Relaxed structures: P2/c LuTaO4(010) on Fd-3m Si(111)

2 cells of LuTaO4(010) on 4 of Si(111), with [101] along [1-21]; the film is strained by +2.0% and −3.3% in the plane and −0.1% along its normal. The learned potential PET-MAD placed the film on the substrate, for up to three pairs of terminations. DFT then relaxed up to 6 Å on each side of the interface, with the rest of the substrate held and the rest of the film rigid, and the same atoms of each slab alone.

The interface (4 H, 16 Lu, 64 O, 64 Si and 16 Ta atoms), relaxed in r2SCAN+rVV10:
164
Lattice="0 6.6516 0 -7.6806 0 0 0 0 60.48" pbc="T T F"
H -7.669 0.006 6.941
H -3.829 0.006 6.941
H -5.749 3.332 6.941
H -1.909 3.332 6.941
Si -7.672 0.004 8.434
Si -3.832 0.004 8.434
Si -5.752 3.33 8.434
Si -1.912 3.33 8.434
Si -5.753 1.111 9.191
Si -1.913 1.111 9.191
Si -7.673 4.437 9.191
Si -3.833 4.437 9.191
Si -5.751 1.112 11.54
Si -1.911 1.112 11.54
Si -7.671 4.438 11.54
Si -3.831 4.438 11.54
Si -7.671 2.22 12.319
Si -3.831 2.22 12.319
Si -5.751 5.546 12.319
Si -1.911 5.546 12.319
Si -3.84 2.217 14.666
Si 0 2.217 14.666
Si -5.76 5.543 14.666
Si -1.92 5.543 14.666
Si -3.84 0 15.45
Si 0 0 15.45
Si -5.76 3.326 15.45
Si -1.92 3.326 15.45
Si -3.84 0 17.801
Si 0 0 17.801
Si -5.76 3.326 17.801
Si -1.92 3.326 17.801
Si -5.76 1.109 18.585
Si -1.92 1.109 18.585
Si -3.84 4.434 18.585
Si 0 4.434 18.585
Si -5.76 1.109 20.937
Si -1.92 1.109 20.937
Si -3.84 4.434 20.937
Si 0 4.434 20.937
Si -3.84 2.217 21.721
Si 0 2.217 21.721
Si -5.76 5.543 21.721
Si -1.92 5.543 21.721
Si -3.84 2.217 24.073
Si 0 2.217 24.073
Si -5.76 5.543 24.073
Si -1.92 5.543 24.073
Si -3.84 0 24.857
Si 0 0 24.857
Si -5.76 3.326 24.857
Si -1.92 3.326 24.857
Si -3.797 0.006 27.207
Si -1.883 3.328 27.224
Si -5.747 3.352 27.192
Si -0.016 6.628 27.227
Si -5.751 1.115 27.848
Si -3.812 4.439 27.981
Si -1.905 1.135 28.063
Si -7.649 4.413 28.083
Si -5.785 1.168 30.134
Si -3.792 4.46 30.337
Si -1.841 1.2 30.456
Si -7.589 4.313 30.49
Si -1.835 5.575 31.039
Si -5.711 5.675 30.983
Si -3.965 2.252 31.122
Si -7.474 2.068 31.472
O -4.662 2.387 32.692
O -5.643 5.94 32.671
O -1.883 5.715 32.77
O -2.009 2.967 32.875
Ta -5.809 1.044 33.797
Lu -1.877 1.032 33.804
Lu -5.663 4.089 33.794
Ta -1.865 4.276 34.117
O -3.86 0.895 34.64
O -7.602 0.876 34.698
O -7.675 4.3 34.689
O -3.722 4.274 34.741
O -5.742 2.525 35.416
O -1.955 5.944 35.428
O -5.656 6.002 35.357
O -1.767 2.667 35.465
Ta -7.563 2.603 36.132
Ta -3.851 5.995 36.1
Lu -3.79 2.631 36.508
Lu -7.6 5.966 36.454
O -3.45 0.687 37.337
O -0.271 1.25 37.341
O -7.264 4.002 37.314
O -4.17 4.583 37.316
O -5.406 2.348 38.119
O -2.163 2.913 38.12
O -1.566 5.674 38.119
O -6.004 6.239 38.12
Lu -1.863 0.968 39.002
Lu -5.704 4.294 39.002
Ta -5.702 0.968 39.338
Ta -1.862 4.294 39.338
O -3.881 0.938 40.072
O -7.524 1.001 40.072
O -3.684 4.327 40.072
O -0.041 4.263 40.072
O -5.799 2.601 40.771
O -1.764 2.662 40.772
O -1.959 5.927 40.771
O -5.605 5.988 40.772
Ta -7.622 2.63 41.504
Ta -3.782 5.955 41.504
Lu -3.784 2.63 41.841
Lu -7.624 5.955 41.841
O -3.485 0.685 42.724
O -0.243 1.251 42.724
O -7.326 4.01 42.724
O -4.083 4.577 42.724
O -5.406 2.348 43.489
O -2.163 2.913 43.49
O -1.566 5.674 43.489
O -6.004 6.239 43.49
Lu -1.863 0.968 44.372
Lu -5.704 4.294 44.372
Ta -5.702 0.968 44.708
Ta -1.862 4.294 44.708
O -3.881 0.938 45.441
O -7.524 1.001 45.441
O -3.684 4.327 45.441
O -0.041 4.263 45.441
O -5.799 2.601 46.141
O -1.764 2.662 46.142
O -1.959 5.927 46.141
O -5.605 5.988 46.142
Ta -7.622 2.63 46.874
Ta -3.782 5.955 46.874
Lu -3.784 2.63 47.211
Lu -7.624 5.955 47.211
O -3.485 0.685 48.093
O -0.243 1.251 48.093
O -7.326 4.01 48.093
O -4.083 4.577 48.093
O -5.376 2.342 48.926
O -2.194 2.918 48.924
O -1.536 5.668 48.926
O -6.034 6.244 48.924
Lu -1.867 0.969 49.785
Lu -5.707 4.295 49.785
Ta -5.707 0.968 50.129
Ta -1.866 4.293 50.129
O -3.872 0.926 50.811
O -7.542 1.01 50.812
O -3.702 4.335 50.812
O -0.032 4.252 50.811
O -5.785 2.623 51.637
O -1.786 2.636 51.635
O -1.944 5.949 51.637
O -5.627 5.961 51.635
Ta -7.625 2.629 52.384
Ta -3.785 5.955 52.384
Lu -3.787 2.63 52.494
Lu -7.627 5.956 52.494
O -3.758 0.754 53.504
O -7.655 1.179 53.505
O -7.599 4.08 53.504
O -3.815 4.505 53.505

The strained slab of P2/c LuTaO4(010) alone (16 Lu, 64 O and 16 Ta atoms), relaxed in r2SCAN+rVV10:
96
Lattice="0 6.6516 0 -7.6806 0 0 0 0 34.56" pbc="T T F"
O -5.596 2.437 6.946
O -1.789 2.83 6.946
O -1.756 5.763 6.946
O -5.63 6.156 6.946
Ta -5.613 0.971 8.046
Lu -1.773 0.971 7.962
Lu -5.613 4.296 7.961
Ta -1.773 4.296 8.046
O -7.46 0.972 8.796
O -3.765 0.969 8.796
O -7.606 4.295 8.796
O -3.62 4.298 8.796
O -5.691 2.599 9.611
O -1.694 2.668 9.611
O -1.851 5.924 9.611
O -5.534 5.994 9.611
Ta -7.533 2.634 10.296
Ta -3.692 5.96 10.296
Lu -3.692 2.634 10.623
Lu -7.533 5.96 10.623
O -3.356 0.695 11.486
O -0.189 1.246 11.486
O -7.196 4.021 11.486
O -4.03 4.572 11.486
O -5.314 2.351 12.293
O -2.071 2.916 12.294
O -1.474 5.677 12.293
O -5.912 6.242 12.294
Lu -1.771 0.971 13.176
Lu -5.612 4.296 13.176
Ta -5.61 0.971 13.512
Ta -1.77 4.297 13.512
O -3.789 0.94 14.245
O -7.432 1.004 14.245
O -7.629 4.266 14.245
O -3.592 4.33 14.245
O -5.707 2.604 14.945
O -1.672 2.665 14.946
O -1.867 5.93 14.945
O -5.513 5.991 14.946
Ta -7.53 2.632 15.678
Ta -3.69 5.958 15.678
Lu -3.692 2.633 16.015
Lu -7.532 5.958 16.015
O -3.393 0.687 16.897
O -0.151 1.254 16.897
O -7.234 4.013 16.897
O -3.991 4.579 16.897
O -5.314 2.351 17.662
O -2.071 2.916 17.664
O -1.474 5.677 17.662
O -5.912 6.242 17.664
Lu -1.771 0.971 18.546
Lu -5.612 4.296 18.546
Ta -5.61 0.971 18.882
Ta -1.77 4.297 18.882
O -3.789 0.94 19.615
O -7.432 1.004 19.615
O -7.629 4.266 19.615
O -3.592 4.33 19.615
O -5.707 2.604 20.315
O -1.672 2.665 20.315
O -1.867 5.93 20.315
O -5.513 5.991 20.315
Ta -7.53 2.632 21.047
Ta -3.69 5.958 21.047
Lu -3.692 2.633 21.384
Lu -7.532 5.958 21.384
O -3.393 0.687 22.267
O -0.151 1.254 22.267
O -7.234 4.013 22.267
O -3.991 4.579 22.267
O -5.284 2.345 23.099
O -2.102 2.921 23.098
O -1.444 5.671 23.099
O -5.942 6.247 23.098
Lu -1.775 0.972 23.958
Lu -5.615 4.297 23.958
Ta -5.614 0.97 24.302
Ta -1.774 4.296 24.302
O -3.78 0.929 24.985
O -7.45 1.012 24.986
O -7.62 4.255 24.985
O -3.61 4.338 24.986
O -5.693 2.626 25.811
O -1.694 2.638 25.808
O -5.535 5.964 25.808
O -1.852 5.952 25.811
Ta -7.533 2.632 26.557
Ta -3.693 5.958 26.557
Lu -3.695 2.633 26.667
Lu -7.535 5.959 26.667
O -3.666 0.757 27.677
O -7.563 1.182 27.679
O -7.506 4.082 27.677
O -3.723 4.508 27.679
